Relaxed surfaces of ZnGa2GeN4 (I-42m)

Miller indices refer to the conventional cell with roughly a = 4.6 Å, c = 9.0 Å. A slab's termination, or an adsorbate's site, needn't be the most stable one. Unless it was free, the lattice is the bulk crystal's, which may come from another functional.

A (102) slab with O added as an adsorbate (20 Ga, 10 Ge, 40 N, 1 O and 10 Zn atoms), relaxed in HSE06+D4 with the first 48 atoms held:
81
Lattice="9.0486 0 0 0 12.6689 0 0 0 20.3776" pbc="T T F"
N 0.978 4.799 5.645
N 5.502 4.799 5.645
N 1.169 1.639 5.664
N 5.693 1.639 5.664
Zn 0.205 0.019 5.85
Zn 4.729 0.019 5.85
N 1.027 7.836 5.831
N 5.551 7.836 5.831
N 1.142 11 5.795
N 5.666 11 5.795
Ga 0.19 3.142 5.947
Ga 4.714 3.142 5.947
Ge 0.157 6.289 6.049
Ge 4.682 6.289 6.049
Ga 0.16 9.476 6.026
Ga 4.684 9.476 6.026
Ga 2.214 1.549 7.252
Ga 6.738 1.549 7.252
Zn 2.225 4.699 7.338
Zn 6.749 4.699 7.338
N 3.265 9.507 7.296
N 7.79 9.507 7.296
Ge 2.215 11.068 7.274
Ge 6.74 11.068 7.274
N 3.282 12.584 7.328
N 7.806 12.584 7.328
N 3.403 3.092 7.389
N 7.928 3.092 7.389
N 3.396 6.341 7.357
N 7.92 6.341 7.357
Ga 2.244 7.881 7.38
Ga 6.768 7.881 7.38
Ga 4.49 12.619 8.846
Ga 9.014 12.619 8.846
N 1.022 1.574 8.887
N 5.546 1.574 8.887
Ge 4.471 3.103 8.939
Ge 8.995 3.103 8.939
Zn 4.503 9.437 8.939
Zn 9.027 9.437 8.939
N 1.176 11.08 8.872
N 5.7 11.08 8.872
N 1.022 4.632 8.991
N 5.546 4.632 8.991
Ga 4.49 6.256 9.031
Ga 9.014 6.256 9.031
N 1.176 7.795 9.006
N 5.7 7.795 9.006
N 3.358 3.113 10.38
Ga 2.289 4.67 10.431
Zn 2.252 1.482 10.484
N 7.969 3.14 10.516
N 3.279 6.307 10.509
Ga 2.252 10.984 10.475
Ga 6.763 11.01 10.488
N 3.389 12.513 10.489
N 7.899 12.563 10.524
Zn 6.669 1.574 10.615
N 7.835 6.26 10.579
Ge 2.232 7.814 10.573
Ge 6.743 7.79 10.601
N 3.266 9.367 10.567
N 7.777 9.361 10.574
Ga 6.691 4.638 10.658
Ga 0.155 9.359 11.819
Ga 4.697 9.438 11.823
Ge 0.16 12.544 11.785
Ge 4.643 12.649 11.816
Ga 0.241 2.952 11.887
Zn 0.29 6.137 12.019
N 5.644 7.897 12.048
N 1.009 11 12
N 5.526 11.097 12.008
Ga 4.325 3.238 12.071
N 1.372 4.432 12.124
Zn 4.691 6.202 12.077
N 1.161 7.847 12.051
N 1.018 1.331 12.218
N 5.284 1.544 12.213
N 5.612 4.56 12.168
O 2.589 4.239 12.886

A (102) slab with S added as an adsorbate (20 Ga, 10 Ge, 40 N, 1 S and 10 Zn atoms), relaxed in HSE06+D4 with the first 48 atoms held:
81
Lattice="9.0486 0 0 0 12.6689 0 0 0 20.3776" pbc="T T F"
N 0.978 4.799 5.645
N 5.502 4.799 5.645
N 1.169 1.639 5.664
N 5.693 1.639 5.664
Zn 0.205 0.019 5.85
Zn 4.729 0.019 5.85
N 1.027 7.836 5.831
N 5.551 7.836 5.831
N 1.142 11 5.795
N 5.666 11 5.795
Ga 0.19 3.142 5.947
Ga 4.714 3.142 5.947
Ge 0.157 6.289 6.049
Ge 4.682 6.289 6.049
Ga 0.16 9.476 6.026
Ga 4.684 9.476 6.026
Ga 2.214 1.549 7.252
Ga 6.738 1.549 7.252
Zn 2.225 4.699 7.338
Zn 6.749 4.699 7.338
N 3.265 9.507 7.296
N 7.79 9.507 7.296
Ge 2.215 11.068 7.274
Ge 6.74 11.068 7.274
N 3.282 12.584 7.328
N 7.806 12.584 7.328
N 3.403 3.092 7.389
N 7.928 3.092 7.389
N 3.396 6.341 7.357
N 7.92 6.341 7.357
Ga 2.244 7.881 7.38
Ga 6.768 7.881 7.38
Ga 4.49 12.619 8.846
Ga 9.014 12.619 8.846
N 1.022 1.574 8.887
N 5.546 1.574 8.887
Ge 4.471 3.103 8.939
Ge 8.995 3.103 8.939
Zn 4.503 9.437 8.939
Zn 9.027 9.437 8.939
N 1.176 11.08 8.872
N 5.7 11.08 8.872
N 1.022 4.632 8.991
N 5.546 4.632 8.991
Ga 4.49 6.256 9.031
Ga 9.014 6.256 9.031
N 1.176 7.795 9.006
N 5.7 7.795 9.006
N 3.384 3.122 10.42
Zn 2.258 1.498 10.5
N 7.96 3.134 10.49
Ga 2.282 4.664 10.456
N 3.273 6.299 10.506
Ga 2.254 10.987 10.477
Ga 6.763 11 10.489
N 3.392 12.52 10.499
N 7.903 12.553 10.518
Zn 6.685 1.555 10.593
Ga 6.706 4.645 10.629
N 7.82 6.273 10.55
Ge 2.23 7.81 10.577
Ge 6.722 7.787 10.606
N 3.263 9.364 10.569
N 7.771 9.355 10.579
Ga 0.155 9.378 11.817
Ga 4.69 9.408 11.831
Ge 0.159 12.562 11.783
Ge 4.663 12.624 11.813
Ga 0.188 2.973 11.881
Zn 0.199 6.195 11.986
N 5.618 7.853 12.049
N 1.012 11.019 12.003
N 5.527 11.066 12.008
Ga 4.457 3.19 12.096
N 1.255 4.504 12.14
Zn 4.644 6.136 12.134
N 1.15 7.859 12.05
N 0.995 1.367 12.217
N 5.366 1.492 12.205
N 5.709 4.55 12.169
S 2.624 4.386 13.287

A (102) slab (12 Ga, 6 Ge, 24 N and 6 Zn atoms), relaxed in r2SCAN:
48
Lattice="4.5243 0 0 0 12.6689 0 0 0 21.9609" pbc="T T F"
N 1.18 1.631 6.911
N 0.973 4.798 6.886
Zn 0.205 0.016 7.138
N 1.031 7.846 7.079
N 1.159 11.007 7.07
Ga 0.2 3.131 7.188
Ge 0.166 6.299 7.286
Ga 0.166 9.492 7.295
Ga 2.228 1.532 8.497
Zn 2.238 4.696 8.534
N 3.411 3.09 8.632
N 3.393 6.344 8.587
Ga 2.252 7.896 8.616
N 3.275 9.51 8.559
Ge 2.227 11.072 8.555
N 3.301 12.584 8.612
N 1.032 1.569 10.125
N 1.193 11.076 10.148
Ge 4.48 3.081 10.177
N 1.008 4.635 10.211
N 1.162 7.797 10.244
Zn 4.499 9.467 10.246
Ga 4.494 12.597 10.175
Ga 4.486 6.271 10.254
Zn 2.237 1.458 11.715
N 3.424 3.128 11.717
Ga 2.224 4.654 11.707
N 3.27 6.29 11.75
Ge 2.218 7.844 11.784
N 3.294 9.356 11.836
Ga 2.232 10.996 11.786
N 3.455 12.517 11.813
Ga 4.514 3.029 13.344
N 1.149 7.835 13.329
N 1.039 11.01 13.349
N 1.013 1.415 13.402
N 1.131 4.581 13.374
Zn 4.5 6.229 13.427
Ge 4.489 12.521 13.405
Ga 4.49 9.392 13.464
Ga 2.428 1.433 14.666
Ge 2.428 4.626 14.675
Ga 2.462 7.794 14.773
Zn 2.467 10.909 14.823
N 3.293 3.079 14.882
N 3.421 12.587 14.891
N 3.442 9.293 15.049
N 3.235 6.127 15.075

A (102) slab with CO added as an adsorbate (1 C, 24 Ga, 12 Ge, 48 N, 1 O and 12 Zn atoms), relaxed in r2SCAN with the first 48 atoms held:
98
Lattice="9.0486 0 0 0 12.6689 0 0 0 21.9609" pbc="T T F"
N 0.973 4.798 5.636
N 5.498 4.798 5.636
N 1.18 1.631 5.661
N 5.704 1.631 5.661
N 1.031 7.846 5.829
N 5.555 7.846 5.829
N 1.159 11.007 5.82
N 5.683 11.007 5.82
Zn 0.205 0.016 5.888
Zn 4.729 0.016 5.888
Ga 0.2 3.131 5.938
Ga 4.724 3.131 5.938
Ge 0.166 6.299 6.036
Ge 4.69 6.299 6.036
Ga 0.166 9.492 6.045
Ga 4.69 9.492 6.045
Ga 2.228 1.532 7.247
Ga 6.752 1.532 7.247
Zn 2.238 4.696 7.284
Zn 6.762 4.696 7.284
N 3.393 6.344 7.337
N 7.918 6.344 7.337
N 3.275 9.51 7.309
N 7.8 9.51 7.309
Ge 2.227 11.072 7.305
Ge 6.751 11.072 7.305
N 3.411 3.09 7.382
N 7.935 3.09 7.382
Ga 2.252 7.896 7.366
Ga 6.776 7.896 7.366
N 3.301 12.584 7.362
N 7.825 12.584 7.362
N 1.032 1.569 8.875
N 5.556 1.569 8.875
Ge 4.48 3.081 8.927
Ge 9.005 3.081 8.927
N 1.193 11.076 8.898
N 5.717 11.076 8.898
Ga 4.494 12.597 8.925
Ga 9.018 12.597 8.925
N 1.008 4.635 8.961
N 5.532 4.635 8.961
Ga 4.486 6.271 9.004
Ga 9.01 6.271 9.004
N 1.162 7.797 8.994
N 5.686 7.797 8.994
Zn 4.499 9.467 8.996
Zn 9.023 9.467 8.996
Zn 2.247 1.453 10.469
Zn 6.754 1.468 10.47
N 3.429 3.123 10.47
N 7.938 3.133 10.467
Ga 2.228 4.652 10.467
Ga 6.727 4.658 10.471
N 3.287 6.284 10.509
N 7.777 6.29 10.495
Ge 2.237 7.831 10.533
Ge 6.726 7.834 10.529
Ga 2.257 10.994 10.531
Ga 6.73 11.015 10.545
N 3.309 9.35 10.583
N 7.777 9.368 10.576
N 3.48 12.508 10.579
N 7.973 12.521 10.566
N 1.118 7.834 11.986
Ga 0.025 9.386 12.026
Ga 4.503 3.048 12.114
Ga 9.038 3.027 12.086
N 1.121 4.574 12.114
Zn 9.04 6.219 12.142
N 5.684 7.849 12.104
N 1.05 11.014 12.084
Ge 9.026 12.519 12.144
N 1.014 1.414 12.153
N 5.542 1.423 12.169
N 5.63 4.618 12.153
N 5.585 10.983 12.154
Ge 4.504 12.521 12.183
Zn 4.399 6.289 12.29
Ga 4.433 9.372 12.262
Ga 6.962 1.401 13.427
Ga 2.43 1.479 13.423
Ge 6.946 4.595 13.429
Ge 2.386 4.694 13.459
Ga 6.977 7.694 13.485
N 3.273 3.136 13.631
N 7.818 3.053 13.63
Zn 2.503 10.941 13.621
Zn 7.037 10.865 13.599
N 7.967 12.548 13.646
N 3.419 12.629 13.65
N 7.79 6.084 13.84
N 3.049 6.263 13.843
Ga 2.055 7.954 13.769
N 8.137 9.158 13.761
N 3.372 9.278 13.785
C 0.232 8.785 14.708
O 0.134 9.066 15.864

A (102) slab with CO added as an adsorbate (1 C, 24 Ga, 12 Ge, 48 N, 1 O and 12 Zn atoms), relaxed in r2SCAN with the first 48 atoms held:
98
Lattice="9.0486 0 0 0 12.6689 0 0 0 21.9609" pbc="T T F"
N 0.973 4.798 5.636
N 5.498 4.798 5.636
N 1.18 1.631 5.661
N 5.704 1.631 5.661
N 1.031 7.846 5.829
N 5.555 7.846 5.829
N 1.159 11.007 5.82
N 5.683 11.007 5.82
Zn 0.205 0.016 5.888
Zn 4.729 0.016 5.888
Ga 0.2 3.131 5.938
Ga 4.724 3.131 5.938
Ge 0.166 6.299 6.036
Ge 4.69 6.299 6.036
Ga 0.166 9.492 6.045
Ga 4.69 9.492 6.045
Ga 2.228 1.532 7.247
Ga 6.752 1.532 7.247
Zn 2.238 4.696 7.284
Zn 6.762 4.696 7.284
N 3.393 6.344 7.337
N 7.918 6.344 7.337
N 3.275 9.51 7.309
N 7.8 9.51 7.309
Ge 2.227 11.072 7.305
Ge 6.751 11.072 7.305
N 3.411 3.09 7.382
N 7.935 3.09 7.382
Ga 2.252 7.896 7.366
Ga 6.776 7.896 7.366
N 3.301 12.584 7.362
N 7.825 12.584 7.362
N 1.032 1.569 8.875
N 5.556 1.569 8.875
Ge 4.48 3.081 8.927
Ge 9.005 3.081 8.927
N 1.193 11.076 8.898
N 5.717 11.076 8.898
Ga 4.494 12.597 8.925
Ga 9.018 12.597 8.925
N 1.008 4.635 8.961
N 5.532 4.635 8.961
Ga 4.486 6.271 9.004
Ga 9.01 6.271 9.004
N 1.162 7.797 8.994
N 5.686 7.797 8.994
Zn 4.499 9.467 8.996
Zn 9.023 9.467 8.996
Zn 2.241 1.456 10.465
Zn 6.76 1.46 10.465
N 3.427 3.127 10.469
N 7.946 3.13 10.468
Ga 2.226 4.654 10.459
Ga 6.742 4.655 10.461
N 3.273 6.289 10.502
N 7.788 6.29 10.499
Ge 2.22 7.842 10.54
Ge 6.737 7.842 10.53
Ga 2.239 10.994 10.534
Ga 6.749 11 10.538
N 3.297 9.354 10.585
N 7.807 9.359 10.584
N 3.464 12.514 10.569
N 7.978 12.518 10.565
Ga 4.516 3.035 12.099
Ga 9.04 3.029 12.092
N 1.13 4.58 12.122
N 5.652 4.594 12.134
N 1.139 7.838 12.054
N 5.671 7.837 12.08
N 1.041 11.011 12.095
N 5.572 10.999 12.116
N 1.014 1.415 12.153
N 5.543 1.418 12.157
Zn 4.465 6.248 12.211
Zn 9.031 6.229 12.16
Ga 4.467 9.382 12.23
Ga 9.025 9.388 12.168
Ge 4.499 12.52 12.163
Ge 9.018 12.521 12.153
Ga 2.433 1.445 13.413
Ga 6.958 1.425 13.419
Ge 2.422 4.643 13.432
Ge 6.954 4.621 13.426
Ga 6.975 7.772 13.497
N 3.292 3.093 13.63
N 7.82 3.075 13.634
Ga 2.31 7.829 13.643
Zn 2.481 10.921 13.572
Zn 7.009 10.893 13.575
N 3.426 12.6 13.644
N 7.953 12.577 13.645
N 7.769 6.123 13.831
N 3.191 6.161 13.827
N 3.418 9.289 13.791
N 8.003 9.255 13.794
C 0.737 8.178 15.144
O 0.412 8.246 16.226

A (102) slab with CO added as an adsorbate (1 C, 24 Ga, 12 Ge, 48 N, 1 O and 12 Zn atoms), relaxed in r2SCAN with the first 48 atoms held:
98
Lattice="9.0486 0 0 0 12.6689 0 0 0 21.9609" pbc="T T F"
N 0.973 4.798 5.636
N 5.498 4.798 5.636
N 1.18 1.631 5.661
N 5.704 1.631 5.661
N 1.031 7.846 5.829
N 5.555 7.846 5.829
N 1.159 11.007 5.82
N 5.683 11.007 5.82
Zn 0.205 0.016 5.888
Zn 4.729 0.016 5.888
Ga 0.2 3.131 5.938
Ga 4.724 3.131 5.938
Ge 0.166 6.299 6.036
Ge 4.69 6.299 6.036
Ga 0.166 9.492 6.045
Ga 4.69 9.492 6.045
Ga 2.228 1.532 7.247
Ga 6.752 1.532 7.247
Zn 2.238 4.696 7.284
Zn 6.762 4.696 7.284
N 3.393 6.344 7.337
N 7.918 6.344 7.337
N 3.275 9.51 7.309
N 7.8 9.51 7.309
Ge 2.227 11.072 7.305
Ge 6.751 11.072 7.305
N 3.411 3.09 7.382
N 7.935 3.09 7.382
Ga 2.252 7.896 7.366
Ga 6.776 7.896 7.366
N 3.301 12.584 7.362
N 7.825 12.584 7.362
N 1.032 1.569 8.875
N 5.556 1.569 8.875
Ge 4.48 3.081 8.927
Ge 9.005 3.081 8.927
N 1.193 11.076 8.898
N 5.717 11.076 8.898
Ga 4.494 12.597 8.925
Ga 9.018 12.597 8.925
N 1.008 4.635 8.961
N 5.532 4.635 8.961
Ga 4.486 6.271 9.004
Ga 9.01 6.271 9.004
N 1.162 7.797 8.994
N 5.686 7.797 8.994
Zn 4.499 9.467 8.996
Zn 9.023 9.467 8.996
Zn 2.24 1.459 10.474
Zn 6.756 1.46 10.464
N 3.427 3.129 10.469
N 7.945 3.128 10.466
Ga 2.226 4.653 10.456
Ga 6.743 4.651 10.46
N 3.273 6.291 10.503
N 7.792 6.288 10.502
Ge 2.221 7.845 10.533
Ge 6.743 7.844 10.533
Ga 2.237 10.998 10.533
Ga 6.751 10.997 10.538
N 3.299 9.356 10.59
N 7.817 9.357 10.587
N 3.46 12.516 10.564
N 7.973 12.517 10.564
N 1.025 1.415 12.124
Ga 0.001 3.023 12.079
Ga 4.491 3.019 12.113
N 1.132 4.584 12.122
N 5.655 4.569 12.135
N 1.15 7.837 12.079
N 5.677 7.835 12.083
N 1.04 11.011 12.094
N 5.568 11.021 12.112
Ge 9.029 12.533 12.135
N 5.534 1.415 12.157
Zn 4.505 6.226 12.182
Zn 9.027 6.23 12.175
Ga 4.498 9.395 12.219
Ga 9.016 9.395 12.211
Ge 4.473 12.528 12.168
Ga 6.952 1.438 13.401
Ge 2.426 4.622 13.426
Ge 6.959 4.624 13.425
Ga 2.341 1.419 13.53
Ga 2.465 7.79 13.519
Ga 6.992 7.798 13.524
N 3.27 3.067 13.641
N 7.834 3.077 13.636
Zn 2.474 10.904 13.565
Zn 7.004 10.926 13.57
N 3.408 12.589 13.645
N 7.982 12.61 13.654
N 3.236 6.124 13.827
N 7.764 6.128 13.829
N 3.445 9.289 13.802
N 7.97 9.302 13.801
C 0.981 1.242 15.3
O 0.517 1.191 16.323

A (102) slab with CO added as an adsorbate (1 C, 24 Ga, 12 Ge, 48 N, 1 O and 12 Zn atoms), relaxed in r2SCAN with the first 48 atoms held:
98
Lattice="9.0486 0 0 0 12.6689 0 0 0 21.9609" pbc="T T F"
N 0.973 4.798 5.636
N 5.498 4.798 5.636
N 1.18 1.631 5.661
N 5.704 1.631 5.661
N 1.031 7.846 5.829
N 5.555 7.846 5.829
N 1.159 11.007 5.82
N 5.683 11.007 5.82
Zn 0.205 0.016 5.888
Zn 4.729 0.016 5.888
Ga 0.2 3.131 5.938
Ga 4.724 3.131 5.938
Ge 0.166 6.299 6.036
Ge 4.69 6.299 6.036
Ga 0.166 9.492 6.045
Ga 4.69 9.492 6.045
Ga 2.228 1.532 7.247
Ga 6.752 1.532 7.247
Zn 2.238 4.696 7.284
Zn 6.762 4.696 7.284
N 3.393 6.344 7.337
N 7.918 6.344 7.337
N 3.275 9.51 7.309
N 7.8 9.51 7.309
Ge 2.227 11.072 7.305
Ge 6.751 11.072 7.305
N 3.411 3.09 7.382
N 7.935 3.09 7.382
Ga 2.252 7.896 7.366
Ga 6.776 7.896 7.366
N 3.301 12.584 7.362
N 7.825 12.584 7.362
N 1.032 1.569 8.875
N 5.556 1.569 8.875
Ge 4.48 3.081 8.927
Ge 9.005 3.081 8.927
N 1.193 11.076 8.898
N 5.717 11.076 8.898
Ga 4.494 12.597 8.925
Ga 9.018 12.597 8.925
N 1.008 4.635 8.961
N 5.532 4.635 8.961
Ga 4.486 6.271 9.004
Ga 9.01 6.271 9.004
N 1.162 7.797 8.994
N 5.686 7.797 8.994
Zn 4.499 9.467 8.996
Zn 9.023 9.467 8.996
Zn 2.239 1.456 10.464
Zn 6.756 1.458 10.468
N 3.427 3.127 10.47
N 7.947 3.128 10.468
Ga 2.226 4.653 10.457
Ga 6.749 4.654 10.457
N 3.272 6.29 10.503
N 7.793 6.291 10.502
Ge 2.22 7.845 10.532
Ge 6.739 7.846 10.536
Ga 2.232 10.996 10.544
Ga 6.754 10.997 10.534
N 3.295 9.355 10.585
N 7.816 9.356 10.586
N 3.456 12.517 10.564
N 7.975 12.52 10.563
Ga 4.518 3.026 12.097
Ga 9.039 3.028 12.093
N 1.132 4.581 12.124
N 5.658 4.582 12.127
N 1.15 7.833 12.077
N 5.675 7.845 12.088
N 1.042 11.011 12.086
N 5.56 11.009 12.098
Ge 9.02 12.517 12.145
N 1.013 1.416 12.151
N 5.535 1.407 12.161
Zn 4.506 6.235 12.18
Zn 9.026 6.23 12.175
Ga 4.471 9.403 12.223
Ga 9.024 9.397 12.2
Ge 4.475 12.511 12.165
Ga 2.433 1.43 13.411
Ga 6.957 1.427 13.415
Ge 2.43 4.627 13.422
Ge 6.955 4.627 13.426
Ga 2.469 7.797 13.519
Ga 6.997 7.801 13.521
N 3.293 3.079 13.632
N 7.818 3.077 13.633
Zn 6.977 10.908 13.55
N 3.408 12.574 13.642
N 7.957 12.579 13.645
Zn 2.351 10.921 13.734
N 3.238 6.127 13.826
N 7.764 6.13 13.829
N 3.424 9.311 13.794
N 7.983 9.305 13.801
C 1.001 10.958 15.376
O 0.507 10.939 16.386

A (102) slab with CO added as an adsorbate (1 C, 24 Ga, 12 Ge, 48 N, 1 O and 12 Zn atoms), relaxed in r2SCAN with the first 48 atoms held:
98
Lattice="9.0486 0 0 0 12.6689 0 0 0 21.9609" pbc="T T F"
N 0.973 4.798 5.636
N 5.498 4.798 5.636
N 1.18 1.631 5.661
N 5.704 1.631 5.661
N 1.031 7.846 5.829
N 5.555 7.846 5.829
N 1.159 11.007 5.82
N 5.683 11.007 5.82
Zn 0.205 0.016 5.888
Zn 4.729 0.016 5.888
Ga 0.2 3.131 5.938
Ga 4.724 3.131 5.938
Ge 0.166 6.299 6.036
Ge 4.69 6.299 6.036
Ga 0.166 9.492 6.045
Ga 4.69 9.492 6.045
Ga 2.228 1.532 7.247
Ga 6.752 1.532 7.247
Zn 2.238 4.696 7.284
Zn 6.762 4.696 7.284
N 3.393 6.344 7.337
N 7.918 6.344 7.337
N 3.275 9.51 7.309
N 7.8 9.51 7.309
Ge 2.227 11.072 7.305
Ge 6.751 11.072 7.305
N 3.411 3.09 7.382
N 7.935 3.09 7.382
Ga 2.252 7.896 7.366
Ga 6.776 7.896 7.366
N 3.301 12.584 7.362
N 7.825 12.584 7.362
N 1.032 1.569 8.875
N 5.556 1.569 8.875
Ge 4.48 3.081 8.927
Ge 9.005 3.081 8.927
N 1.193 11.076 8.898
N 5.717 11.076 8.898
Ga 4.494 12.597 8.925
Ga 9.018 12.597 8.925
N 1.008 4.635 8.961
N 5.532 4.635 8.961
Ga 4.486 6.271 9.004
Ga 9.01 6.271 9.004
N 1.162 7.797 8.994
N 5.686 7.797 8.994
Zn 4.499 9.467 8.996
Zn 9.023 9.467 8.996
Zn 2.234 1.462 10.455
Zn 6.767 1.46 10.46
N 3.429 3.128 10.468
N 7.969 3.123 10.48
Ga 2.228 4.649 10.461
Ga 6.756 4.645 10.461
N 3.273 6.289 10.503
N 7.794 6.295 10.51
Ge 2.221 7.839 10.534
Ge 6.731 7.849 10.544
Ga 2.236 10.996 10.529
N 3.442 12.516 10.522
N 3.291 9.355 10.593
N 7.801 9.371 10.593
Ga 6.721 11.018 10.556
N 7.977 12.51 10.561
N 1.068 1.365 12.146
N 5.555 1.422 12.13
Ga 0.042 2.988 12.106
Ga 4.516 3.02 12.098
N 1.162 4.553 12.142
N 5.66 4.579 12.131
N 1.156 7.826 12.085
N 5.652 7.861 12.099
N 1.052 11.013 12.104
N 5.49 11.066 12.135
Ge 9.014 12.524 12.144
Zn -0.001 6.205 12.184
Zn 4.506 6.226 12.179
Ga 4.452 9.43 12.234
Ga 9.011 9.383 12.198
Ge 4.37 12.601 12.17
Ga 2.526 1.209 13.416
Ga 6.966 1.437 13.388
Ge 6.972 4.618 13.416
Ge 2.456 4.539 13.453
Ga 2.47 7.76 13.534
Ga 6.993 7.795 13.52
Zn 6.965 10.915 13.544
N 3.304 2.963 13.644
N 7.842 3.073 13.623
N 7.938 12.581 13.624
Zn 2.216 10.825 13.739
N 3.242 6.078 13.823
N 7.769 6.127 13.819
N 3.384 9.328 13.824
N 7.964 9.309 13.787
N 1.967 12.571 14.81
C 1.179 0.101 15.725
O 0.471 0.281 16.627

A (102) slab (24 Ga, 12 Ge, 48 N and 12 Zn atoms), relaxed in r2SCAN with the first 48 atoms held:
96
Lattice="9.0486 0 0 0 12.6689 0 0 0 21.9609" pbc="T T F"
N 0.973 4.798 5.636
N 5.498 4.798 5.636
N 1.18 1.631 5.661
N 5.704 1.631 5.661
N 1.031 7.846 5.829
N 5.555 7.846 5.829
N 1.159 11.007 5.82
N 5.683 11.007 5.82
Zn 0.205 0.016 5.888
Zn 4.729 0.016 5.888
Ga 0.2 3.131 5.938
Ga 4.724 3.131 5.938
Ge 0.166 6.299 6.036
Ge 4.69 6.299 6.036
Ga 0.166 9.492 6.045
Ga 4.69 9.492 6.045
Ga 2.228 1.532 7.247
Ga 6.752 1.532 7.247
Zn 2.238 4.696 7.284
Zn 6.762 4.696 7.284
N 3.393 6.344 7.337
N 7.918 6.344 7.337
N 3.275 9.51 7.309
N 7.8 9.51 7.309
Ge 2.227 11.072 7.305
Ge 6.751 11.072 7.305
N 3.411 3.09 7.382
N 7.935 3.09 7.382
Ga 2.252 7.896 7.366
Ga 6.776 7.896 7.366
N 3.301 12.584 7.362
N 7.825 12.584 7.362
N 1.032 1.569 8.875
N 5.556 1.569 8.875
Ge 4.48 3.081 8.927
Ge 9.005 3.081 8.927
N 1.193 11.076 8.898
N 5.717 11.076 8.898
Ga 4.494 12.597 8.925
Ga 9.018 12.597 8.925
N 1.008 4.635 8.961
N 5.532 4.635 8.961
Ga 4.486 6.271 9.004
Ga 9.01 6.271 9.004
N 1.162 7.797 8.994
N 5.686 7.797 8.994
Zn 4.499 9.467 8.996
Zn 9.023 9.467 8.996
Zn 2.237 1.458 10.466
Zn 6.761 1.458 10.466
N 3.424 3.129 10.468
N 7.948 3.129 10.468
Ga 2.224 4.654 10.458
Ga 6.748 4.654 10.458
N 3.27 6.291 10.502
N 7.794 6.291 10.501
Ge 2.218 7.845 10.534
Ge 6.742 7.845 10.534
Ga 2.232 10.997 10.537
Ga 6.756 10.997 10.537
N 3.295 9.356 10.587
N 7.819 9.356 10.587
N 3.456 12.518 10.564
N 7.98 12.518 10.564
Ga 4.514 3.03 12.095
Ga 9.038 3.03 12.096
N 1.132 4.583 12.125
N 5.656 4.583 12.126
N 1.15 7.836 12.081
N 5.674 7.836 12.081
N 1.039 11.011 12.1
N 5.564 11.011 12.1
N 1.013 1.417 12.153
N 5.538 1.416 12.153
Zn 4.5 6.232 12.181
Zn 9.025 6.232 12.179
Ga 4.49 9.393 12.217
Ga 9.015 9.393 12.217
Ge 4.489 12.522 12.156
Ge 9.013 12.522 12.156
Ga 2.428 1.433 13.416
Ga 6.953 1.434 13.417
Ge 2.428 4.627 13.425
Ge 6.951 4.628 13.427
Ga 2.463 7.794 13.524
Ga 6.988 7.796 13.525
N 3.293 3.08 13.632
N 7.817 3.081 13.632
Zn 2.466 10.91 13.574
Zn 6.991 10.91 13.574
N 3.421 12.588 13.642
N 7.946 12.588 13.642
N 3.236 6.127 13.829
N 7.761 6.128 13.829
N 3.443 9.295 13.801
N 7.968 9.295 13.802

A (102) slab with H added as an adsorbate (20 Ga, 10 Ge, 1 H, 40 N and 10 Zn atoms, net moment 1 μB), relaxed in r2SCAN with the first 48 atoms held:
81
Lattice="9.0486 0 0 0 12.6689 0 0 0 20.3776" pbc="T T F"
N 0.978 4.799 5.645
N 5.502 4.799 5.645
N 1.169 1.639 5.664
N 5.693 1.639 5.664
Zn 0.205 0.019 5.85
Zn 4.729 0.019 5.85
N 1.027 7.836 5.831
N 5.551 7.836 5.831
N 1.142 11 5.795
N 5.666 11 5.795
Ga 0.19 3.142 5.947
Ga 4.714 3.142 5.947
Ge 0.157 6.289 6.049
Ge 4.682 6.289 6.049
Ga 0.16 9.476 6.026
Ga 4.684 9.476 6.026
Ga 2.214 1.549 7.252
Ga 6.738 1.549 7.252
Zn 2.225 4.699 7.338
Zn 6.749 4.699 7.338
N 3.265 9.507 7.296
N 7.79 9.507 7.296
Ge 2.215 11.068 7.274
Ge 6.74 11.068 7.274
N 3.282 12.584 7.328
N 7.806 12.584 7.328
N 3.403 3.092 7.389
N 7.928 3.092 7.389
N 3.396 6.341 7.357
N 7.92 6.341 7.357
Ga 2.244 7.881 7.38
Ga 6.768 7.881 7.38
Ga 4.49 12.619 8.846
Ga 9.014 12.619 8.846
N 1.022 1.574 8.887
N 5.546 1.574 8.887
Ge 4.471 3.103 8.939
Ge 8.995 3.103 8.939
Zn 4.503 9.437 8.939
Zn 9.027 9.437 8.939
N 1.176 11.08 8.872
N 5.7 11.08 8.872
N 1.022 4.632 8.991
N 5.546 4.632 8.991
Ga 4.49 6.256 9.031
Ga 9.014 6.256 9.031
N 1.176 7.795 9.006
N 5.7 7.795 9.006
Zn 2.222 1.487 10.492
Zn 6.75 1.475 10.531
N 3.401 3.111 10.489
N 7.914 3.108 10.482
N 3.282 6.289 10.55
Ga 2.207 11.019 10.52
Ga 6.789 11.006 10.484
N 3.397 12.537 10.523
N 7.944 12.542 10.506
Ga 2.221 4.658 10.619
Ga 6.728 4.666 10.616
N 7.808 6.287 10.552
Ge 2.219 7.814 10.601
Ge 6.746 7.815 10.605
N 3.257 9.38 10.575
N 7.802 9.366 10.588
Ga 4.68 9.402 11.835
Ge 4.694 12.576 11.818
Ga 0.145 3.118 11.893
Ga 4.726 3.062 11.916
Ga 0.183 9.402 11.869
Zn 0.211 6.189 12.025
Zn 4.733 6.191 12.025
N 5.559 11.033 12.036
N 0.908 1.394 12.147
N 1.151 7.863 12.083
N 5.664 7.878 12.079
N 1.03 11.045 12.051
Ge 8.918 12.462 12.117
N 5.496 1.406 12.244
N 1.181 4.559 12.228
N 5.698 4.567 12.212
H 1.469 1.398 12.997
